Relaxed structures from a DFT study of one Mo atom on free-standing pristine monolayer 1H-MoSe2

They can include metastable forms and reference structures, such as a clean host or a free molecule. Learned potentials proposed many of the starting structures, and made any amorphous part.

A slab (28 Mo and 54 Se atoms, net moment 2 μB), relaxed in r2SCAN+rVV10:
82
Lattice="14.8664 8.5831 0 -14.8664 8.5831 0 0 0 17" pbc="T T F"
Se -1.648 1.326 6.631
Se 11.258 6.5 6.634
Se 0.324 15.077 6.631
Se -6.597 3.821 6.838
Se 3.307 3.82 6.837
Se 6.587 3.804 6.833
Se -3.324 3.896 6.848
Se 0.033 3.896 6.847
Se -11.477 6.665 6.847
Se -8.23 6.669 6.835
Se -4.95 6.706 6.836
Se -1.645 6.714 6.833
Se 1.66 6.705 6.836
Se 4.941 6.669 6.836
Se 8.19 6.666 6.848
Se -9.905 9.538 6.837
Se -6.621 9.529 6.836
Se -3.3 9.544 6.838
Se 0.01 9.544 6.838
Se 3.332 9.527 6.835
Se 6.615 9.538 6.838
Se -4.999 12.344 6.849
Se 1.712 12.34 6.848
Se 4.991 12.386 6.833
Se 1.656 0.957 6.874
Se 9.917 9.542 6.874
Se -1.645 12.402 6.874
Mo 13.227 7.637 7.424
Mo 3.316 1.915 8.499
Mo -3.298 1.989 8.5
Mo 0.003 1.988 8.499
Mo 8.219 4.746 8.5
Mo -8.24 4.765 8.5
Mo -4.968 4.814 8.5
Mo -1.645 4.829 8.5
Mo 1.677 4.813 8.5
Mo 4.95 4.765 8.5
Mo -13.143 7.592 8.499
Mo -9.86 7.63 8.499
Mo -6.6 7.635 8.5
Mo -3.296 7.649 8.5
Mo 0.006 7.649 8.5
Mo 3.311 7.634 8.5
Mo 6.572 7.63 8.5
Mo 9.855 7.598 8.5
Mo -8.265 10.489 8.5
Mo -4.974 10.46 8.5
Mo -1.645 10.487 8.5
Mo 1.685 10.458 8.5
Mo 4.976 10.488 8.5
Mo 8.259 10.499 8.501
Mo -3.36 13.32 8.5
Mo 0.073 13.317 8.5
Mo 3.359 13.328 8.5
Mo 13.227 7.637 9.582
Se 1.656 0.957 10.123
Se 9.917 9.542 10.126
Se -1.644 12.402 10.126
Se -6.597 3.821 10.163
Se 3.307 3.819 10.161
Se 6.586 3.803 10.166
Se -3.324 3.897 10.152
Se 0.033 3.895 10.152
Se -11.477 6.665 10.151
Se -8.23 6.67 10.164
Se -4.95 6.706 10.165
Se -1.645 6.713 10.167
Se 1.66 6.705 10.164
Se 4.941 6.668 10.164
Se 8.19 6.666 10.152
Se -9.906 9.538 10.161
Se -6.622 9.529 10.164
Se -3.3 9.544 10.163
Se 0.01 9.544 10.162
Se 3.332 9.527 10.165
Se 6.615 9.538 10.163
Se -4.999 12.343 10.152
Se 1.712 12.34 10.152
Se 4.991 12.386 10.167
Se -1.647 1.328 10.369
Se 11.257 6.5 10.367
Se 0.326 15.077 10.369

A slab (27 Mo and 54 Se atoms), relaxed in r2SCAN+rVV10:
81
Lattice="14.8664 8.5831 0 -14.8664 8.5831 0 0 0 17" pbc="T T F"
Se -1.585 1.113 6.812
Se 3.295 3.797 6.841
Se 0.026 3.9 6.832
Se -3.27 3.988 6.765
Se -8.241 6.632 6.839
Se 8.125 6.557 6.765
Se -4.95 6.703 6.843
Se 1.671 6.708 6.836
Se 4.933 6.655 6.843
Se -1.62 6.753 6.835
Se -13.214 9.512 6.848
Se -9.924 9.49 6.836
Se -6.627 9.502 6.836
Se 3.349 9.541 6.839
Se 6.684 9.508 6.85
Se -3.295 9.551 6.841
Se 0.032 9.569 6.836
Se -8.312 12.329 6.835
Se -5.018 12.33 6.832
Se 8.321 12.344 6.849
Se -1.631 12.407 6.848
Se 1.692 12.389 6.836
Se 5.001 12.37 6.844
Se -3.41 15.119 6.812
Se 3.33 15.226 6.836
Se 10.114 9.418 6.933
Se 0.013 15.25 6.863
Mo 0.076 2.016 8.5
Mo -3.171 2.241 8.5
Mo 4.936 4.738 8.5
Mo -4.922 4.798 8.5
Mo 1.67 4.808 8.5
Mo -1.634 4.864 8.5
Mo 9.687 7.345 8.5
Mo -9.89 7.588 8.5
Mo -6.612 7.613 8.5
Mo 3.314 7.639 8.5
Mo 6.597 7.584 8.5
Mo -3.289 7.659 8.5
Mo 0.031 7.675 8.5
Mo 12.062 8.293 8.5
Mo -8.284 10.438 8.5
Mo 8.357 10.432 8.5
Mo -11.561 10.465 8.5
Mo -4.981 10.452 8.5
Mo -1.63 10.499 8.5
Mo 1.697 10.491 8.5
Mo 5.015 10.464 8.5
Mo -3.361 13.229 8.5
Mo -6.683 13.286 8.5
Mo 0.047 13.342 8.5
Mo 3.342 13.328 8.5
Mo 6.659 13.31 8.5
Mo 1.683 16.174 8.5
Se 10.114 9.418 10.068
Se 0.014 15.249 10.137
Se -1.585 1.113 10.188
Se 3.294 3.797 10.159
Se 0.026 3.901 10.167
Se -3.27 3.988 10.235
Se -8.241 6.632 10.16
Se 8.125 6.557 10.235
Se -4.95 6.703 10.157
Se 1.67 6.708 10.164
Se 4.933 6.655 10.157
Se -1.62 6.753 10.165
Se -13.214 9.512 10.152
Se -9.924 9.49 10.163
Se -6.627 9.502 10.164
Se 3.349 9.541 10.161
Se 6.684 9.508 10.151
Se -3.295 9.551 10.159
Se 0.032 9.569 10.163
Se -8.312 12.329 10.165
Se -5.018 12.33 10.167
Se 8.321 12.344 10.151
Se -1.631 12.407 10.152
Se 1.692 12.389 10.163
Se 5.001 12.37 10.155
Se -3.41 15.119 10.188
Se 3.33 15.226 10.163
